Relaxed surfaces of ZnMnNi2 (Fm-3m)

Miller indices refer to the conventional cell with roughly a = 5.8 Å. A slab's termination, or an adsorbate's site, needn't be the most stable one. Unless it was free, the lattice is the bulk crystal's, which may come from another functional.

A (110) slab (5 Mn, 10 Ni and 5 Zn atoms, net moment 22.7 μB), relaxed in RPBE:
20
Lattice="4.1407 0 0 0 5.8559 0 0 0 22.5614" pbc="T T F"
Zn 0 0 7.018
Mn 0 2.928 7.096
Ni 2.07 1.413 7.257
Ni 2.07 4.443 7.257
Mn 2.07 0 9.237
Ni 0 1.461 9.186
Zn 2.07 2.928 9.223
Ni 0 4.395 9.186
Zn 0 0 11.281
Ni 2.07 1.467 11.281
Mn 0 2.928 11.281
Ni 2.07 4.388 11.281
Mn 2.07 0 13.324
Zn 2.07 2.928 13.338
Ni 0 1.461 13.376
Ni 0 4.395 13.376
Ni 2.07 1.413 15.304
Ni 2.07 4.443 15.304
Zn 0 0 15.544
Mn 0 2.928 15.465

A (110) slab with C added as an adsorbate (1 C, 10 Mn, 20 Ni and 10 Zn atoms, net moment 43.8 μB), relaxed in RPBE with the first 24 atoms held:
41
Lattice="4.1407 5.8559 0 -4.1407 5.8559 0 0 0 22.5614" pbc="T T F"
Zn 0 0 5.768
Mn 0 2.928 5.846
Zn 0 5.856 5.768
Mn 0 8.784 5.846
Ni -2.07 4.443 6.007
Ni 2.07 4.443 6.007
Ni -2.07 7.269 6.007
Ni 2.07 7.269 6.007
Ni 0 1.461 7.936
Ni 0 4.395 7.936
Ni 0 7.317 7.936
Ni 0 10.251 7.936
Zn -2.07 2.928 7.973
Zn 2.07 2.928 7.973
Mn -2.07 5.856 7.987
Mn 2.07 5.856 7.987
Zn 0 0 10.031
Mn 0 2.928 10.031
Ni -2.07 4.388 10.031
Ni 2.07 4.388 10.031
Zn 0 5.856 10.031
Ni -2.07 7.323 10.031
Ni 2.07 7.323 10.031
Mn 0 8.784 10.031
Mn -2.07 5.814 12.049
Mn 2.07 5.898 12.049
Ni 0.011 1.46 12.132
Zn -2.07 2.928 12.072
Zn 2.07 2.928 12.118
Ni 0.011 4.396 12.132
Ni -0.011 7.316 12.132
Ni -0.011 10.251 12.132
Ni -2.07 4.371 14.047
Ni 2.07 7.341 14.047
Ni 2.07 4.663 14.119
Ni -2.07 7.049 14.119
Mn 0.092 2.928 14.25
Mn -0.092 8.784 14.25
Zn 0 0 14.282
Zn 0 5.856 14.282
C 2.07 2.928 14.639

A (110) slab with O added as an adsorbate (10 Mn, 20 Ni, 1 O and 10 Zn atoms, net moment 45 μB), relaxed in RPBE with the first 24 atoms held:
41
Lattice="4.1407 5.8559 0 -4.1407 5.8559 0 0 0 22.5614" pbc="T T F"
Zn 0 0 5.768
Mn 0 2.928 5.846
Zn 0 5.856 5.768
Mn 0 8.784 5.846
Ni -2.07 4.443 6.007
Ni 2.07 4.443 6.007
Ni -2.07 7.269 6.007
Ni 2.07 7.269 6.007
Ni 0 1.461 7.936
Ni 0 4.395 7.936
Ni 0 7.317 7.936
Ni 0 10.251 7.936
Zn -2.07 2.928 7.973
Zn 2.07 2.928 7.973
Mn -2.07 5.856 7.987
Mn 2.07 5.856 7.987
Zn 0 0 10.031
Mn 0 2.928 10.031
Ni -2.07 4.388 10.031
Ni 2.07 4.388 10.031
Zn 0 5.856 10.031
Ni -2.07 7.323 10.031
Ni 2.07 7.323 10.031
Mn 0 8.784 10.031
Ni 0.015 1.483 12.134
Zn 2.067 2.928 12.075
Ni 0.015 4.373 12.134
Mn -2.073 5.819 12.064
Mn 2.067 5.893 12.064
Ni -0.022 7.339 12.134
Zn 2.067 8.784 12.075
Ni -0.021 10.228 12.134
Ni -2.077 4.369 14.052
Ni 2.064 4.616 14.087
Ni -2.077 7.095 14.087
Ni 2.064 7.343 14.052
Zn -0.007 5.856 14.241
Zn 4.134 5.856 14.241
Mn 0.101 2.928 14.329
Mn -0.114 8.784 14.329
O 2.063 2.928 15.018

A (110) slab (10 Mn, 20 Ni and 10 Zn atoms, net moment 45.6 μB), relaxed in RPBE with the first 24 atoms held:
40
Lattice="4.1407 5.8559 0 -4.1407 5.8559 0 0 0 22.5614" pbc="T T F"
Zn 0 0 5.768
Mn 0 2.928 5.846
Zn 0 5.856 5.768
Mn 0 8.784 5.846
Ni -2.07 4.443 6.007
Ni 2.07 4.443 6.007
Ni -2.07 7.269 6.007
Ni 2.07 7.269 6.007
Ni 0 1.461 7.936
Ni 0 4.395 7.936
Ni 0 7.317 7.936
Ni 0 10.251 7.936
Zn -2.07 2.928 7.973
Zn 2.07 2.928 7.973
Mn -2.07 5.856 7.987
Mn 2.07 5.856 7.987
Zn 0 0 10.031
Mn 0 2.928 10.031
Ni -2.07 4.388 10.031
Ni 2.07 4.388 10.031
Zn 0 5.856 10.031
Ni -2.07 7.323 10.031
Ni 2.07 7.323 10.031
Mn 0 8.784 10.031
Ni 0 1.46 12.125
Zn -2.07 2.928 12.089
Zn 2.07 2.928 12.09
Ni 0 4.396 12.125
Mn -2.07 5.856 12.073
Mn 2.07 5.856 12.073
Ni 0 7.316 12.125
Ni 0 10.252 12.125
Ni -2.07 4.445 14.054
Ni 2.07 4.445 14.053
Ni -2.07 7.266 14.053
Ni 2.07 7.267 14.054
Mn 0.001 2.928 14.213
Mn -0.001 8.784 14.213
Zn 0 0 14.296
Zn 0 5.856 14.296
